Relaxed structures from a DFT study of the reaction H* + H* → H2(g) (recombinative desorption) at the two atoms of the upper terrace's last dimer (Ge-H and Ge-H) on H-covered Si(001)-2×1 with rebonded SB steps

They can include metastable forms and reference structures, such as a clean host or a free molecule. Learned potentials proposed many of the starting structures, and made any amorphous part.

A slab (Ge2H92Si202), relaxed in r2SCAN+rVV10 with the first 128 atoms held:
296
Lattice="15.3748 0 0 0 30.7495 0 0 0 25" pbc="T T F"
H 1.922 0.789 6
H 5.766 0.789 6
H 9.609 0.789 6
H 13.453 0.789 6
H 1.922 3.055 6
H 5.766 3.055 6
H 9.609 3.055 6
H 13.453 3.055 6
H 1.922 4.633 6
H 5.766 4.633 6
H 9.609 4.633 6
H 13.453 4.633 6
H 1.922 6.899 6
H 5.766 6.899 6
H 9.609 6.899 6
H 13.453 6.899 6
H 1.922 8.476 6
H 5.766 8.476 6
H 9.609 8.476 6
H 13.453 8.476 6
H 1.922 10.742 6
H 5.766 10.742 6
H 9.609 10.742 6
H 13.453 10.742 6
H 1.922 12.32 6
H 5.766 12.32 6
H 9.609 12.32 6
H 13.453 12.32 6
H 1.922 14.586 6
H 5.766 14.586 6
H 9.609 14.586 6
H 13.453 14.586 6
H 1.922 16.164 6
H 5.766 16.164 6
H 9.609 16.164 6
H 13.453 16.164 6
H 1.922 18.43 6
H 5.766 18.43 6
H 9.609 18.43 6
H 13.453 18.43 6
H 1.922 20.007 6
H 5.766 20.007 6
H 9.609 20.007 6
H 13.453 20.007 6
H 1.922 22.273 6
H 5.766 22.273 6
H 9.609 22.273 6
H 13.453 22.273 6
H 1.922 23.851 6
H 5.766 23.851 6
H 9.609 23.851 6
H 13.453 23.851 6
H 1.922 26.117 6
H 5.766 26.117 6
H 9.609 26.117 6
H 13.453 26.117 6
H 1.922 27.695 6
H 5.766 27.695 6
H 9.609 27.695 6
H 13.453 27.695 6
H 1.922 29.961 6
H 5.766 29.961 6
H 9.609 29.961 6
H 13.453 29.961 6
Si 1.922 1.922 6.968
Si 5.766 1.922 6.968
Si 9.609 1.922 6.968
Si 13.453 1.922 6.968
Si 1.922 5.766 6.968
Si 5.766 5.766 6.968
Si 9.609 5.766 6.968
Si 13.453 5.766 6.968
Si 1.922 9.609 6.968
Si 5.766 9.609 6.968
Si 9.609 9.609 6.968
Si 13.453 9.609 6.968
Si 1.922 13.453 6.968
Si 5.766 13.453 6.968
Si 9.609 13.453 6.968
Si 13.453 13.453 6.968
Si 1.922 17.297 6.968
Si 5.766 17.297 6.968
Si 9.609 17.297 6.968
Si 13.453 17.297 6.968
Si 1.922 21.14 6.968
Si 5.766 21.14 6.968
Si 9.609 21.14 6.968
Si 13.453 21.14 6.968
Si 1.922 24.984 6.968
Si 5.766 24.984 6.968
Si 9.609 24.984 6.968
Si 13.453 24.984 6.968
Si 1.922 28.828 6.968
Si 5.766 28.828 6.968
Si 9.609 28.828 6.968
Si 13.453 28.828 6.968
Si 0 1.922 8.327
Si 3.844 1.922 8.327
Si 7.687 1.922 8.327
Si 11.531 1.922 8.327
Si 0 5.766 8.327
Si 3.844 5.766 8.327
Si 7.687 5.766 8.327
Si 11.531 5.766 8.327
Si 0 9.609 8.327
Si 3.844 9.609 8.327
Si 7.687 9.609 8.327
Si 11.531 9.609 8.327
Si 0 13.453 8.327
Si 3.844 13.453 8.327
Si 7.687 13.453 8.327
Si 11.531 13.453 8.327
Si 0 17.297 8.327
Si 3.844 17.297 8.327
Si 7.687 17.297 8.327
Si 11.531 17.297 8.327
Si 0 21.14 8.327
Si 3.844 21.14 8.327
Si 7.687 21.14 8.327
Si 11.531 21.14 8.327
Si 0 24.984 8.327
Si 3.844 24.984 8.327
Si 7.687 24.984 8.327
Si 11.531 24.984 8.327
Si 0 28.828 8.327
Si 3.844 28.828 8.327
Si 7.687 28.828 8.327
Si 11.531 28.828 8.327
Si 0 3.844 9.63
Si 3.843 3.844 9.63
Si 7.688 3.843 9.629
Si 11.531 3.843 9.63
Si 3.863 11.526 9.614
Si 7.669 11.526 9.616
Si 11.55 11.526 9.616
Si 15.356 11.526 9.614
Si 3.863 26.911 9.615
Si 7.667 26.911 9.615
Si 11.551 26.911 9.615
Si 15.355 26.911 9.615
Si 3.87 15.38 9.67
Si 7.666 15.38 9.672
Si 11.553 15.38 9.672
Si 15.348 15.38 9.67
Si 3.876 19.219 9.71
Si 7.655 19.219 9.711
Si 11.563 19.219 9.711
Si 15.343 19.22 9.71
Si 3.868 23.057 9.668
Si 7.662 23.057 9.668
Si 11.556 23.057 9.668
Si 15.35 23.057 9.668
Si -0.001 7.717 9.793
Si 3.845 7.717 9.793
Si 7.685 7.717 9.793
Si 11.533 7.717 9.793
Si 3.846 30.719 9.794
Si 7.685 30.719 9.794
Si 11.533 30.719 9.794
Si 15.373 30.719 9.794
Si 1.922 3.843 10.944
Si 5.766 3.843 10.944
Si 9.609 3.842 10.944
Si 13.453 3.843 10.944
Si 1.922 11.496 10.868
Si 9.609 11.494 10.872
Si 1.922 26.94 10.869
Si 9.609 26.942 10.868
Si 5.764 11.576 10.955
Si 13.454 11.576 10.955
Si 1.922 15.381 10.953
Si 9.609 15.377 10.966
Si 1.922 19.219 11.006
Si 9.609 19.218 11.01
Si 1.922 23.057 10.953
Si 9.609 23.059 10.951
Si 5.765 26.858 10.957
Si 13.453 26.858 10.957
Si 5.768 15.428 11.076
Si 13.45 15.428 11.076
Si 5.765 23.011 11.072
Si 13.453 23.011 11.072
Si 1.922 7.756 11.233
Si 5.764 7.774 11.242
Si 9.609 7.753 11.232
Si 13.455 7.774 11.242
Si 5.764 19.223 11.171
Si 13.454 19.223 11.172
Si 1.922 30.679 11.234
Si 5.765 30.66 11.244
Si 9.609 30.68 11.233
Si 13.453 30.66 11.244
Si 1.922 13.393 12.16
Si 9.609 13.386 12.173
Si 1.922 25.044 12.161
Si 9.609 25.046 12.16
Si 5.763 13.466 12.336
Si 13.455 13.466 12.336
Si 1.922 17.27 12.303
Si 9.609 17.27 12.315
Si 1.922 21.169 12.304
Si 9.609 21.172 12.303
Si 5.765 24.969 12.338
Si 13.453 24.969 12.338
Si 1.922 2.009 12.428
Si 5.765 2.003 12.426
Si 9.609 2.009 12.428
Si 13.453 2.003 12.426
Si 1.922 5.677 12.428
Si 5.765 5.682 12.426
Si 9.609 5.675 12.427
Si 13.453 5.682 12.426
Si 1.922 9.848 12.524
Si 9.609 9.838 12.522
Si 1.922 28.589 12.525
Si 9.609 28.591 12.523
Si 5.762 9.872 12.554
Si 13.456 9.872 12.554
Si 5.762 17.279 12.554
Si 13.457 17.279 12.554
Si 5.765 21.168 12.556
Si 13.453 21.168 12.556
Si 5.765 28.559 12.558
Si 13.453 28.559 12.558
Si -0.001 2.638 13.641
Si 3.845 2.638 13.641
Si 7.686 2.637 13.641
Si 11.533 2.637 13.641
Si -0.002 5.048 13.641
Si 3.845 5.048 13.641
Si 7.686 5.048 13.641
Si 11.533 5.048 13.641
Si 0.063 13.131 13.566
Si 3.78 13.131 13.566
Si 7.742 13.107 13.563
Si 11.477 13.107 13.563
Si 0.063 25.305 13.567
Si 3.781 25.305 13.567
Si 7.75 25.31 13.566
Si 11.469 25.309 13.565
Si 0.024 10.632 13.734
Si 3.82 10.632 13.734
Si 7.707 10.616 13.732
Si 11.511 10.616 13.733
Si 0.024 27.803 13.736
Si 3.82 27.803 13.736
Si 7.711 27.806 13.735
Si 11.507 27.806 13.735
Si 0.117 17.182 13.804
Si 3.727 17.182 13.804
Si 7.794 17.215 13.806
Si 11.425 17.215 13.806
Si 0.116 21.258 13.804
Si 3.728 21.258 13.804
Si 7.803 21.271 13.802
Si 11.415 21.271 13.802
Si 0.711 15.067 14.899
Si 3.132 15.067 14.899
Ge 8.356 15.071 14.947
Ge 10.863 15.071 14.947
Si 0.712 23.371 14.9
Si 3.132 23.371 14.9
Si 8.399 23.381 14.901
Si 10.819 23.381 14.9
H -0.001 2.111 15.039
H 3.844 2.111 15.039
H 7.686 2.111 15.039
H 11.532 2.111 15.039
H -0.001 5.575 15.039
H 3.845 5.575 15.039
H 7.687 5.575 15.038
H 11.532 5.575 15.038
Si 0.715 19.22 14.98
Si 3.129 19.22 14.981
Si 8.401 19.243 14.985
Si 10.817 19.243 14.985
H 0.039 10.14 15.144
H 3.805 10.14 15.144
H 7.722 10.123 15.141
H 11.497 10.122 15.142
H 0.039 28.295 15.145
H 3.804 28.295 15.145
H 7.727 28.297 15.144
H 11.491 28.297 15.144
H 0.227 15.068 16.312
H 3.617 15.068 16.312
H 0.227 23.37 16.313
H 3.617 23.371 16.313
H 7.912 23.377 16.313
H 11.306 23.377 16.313
H 7.847 15.066 16.4
H 11.372 15.066 16.4
H 0.221 19.22 16.39
H 3.623 19.219 16.39
H 7.907 19.241 16.395
H 11.312 19.241 16.394
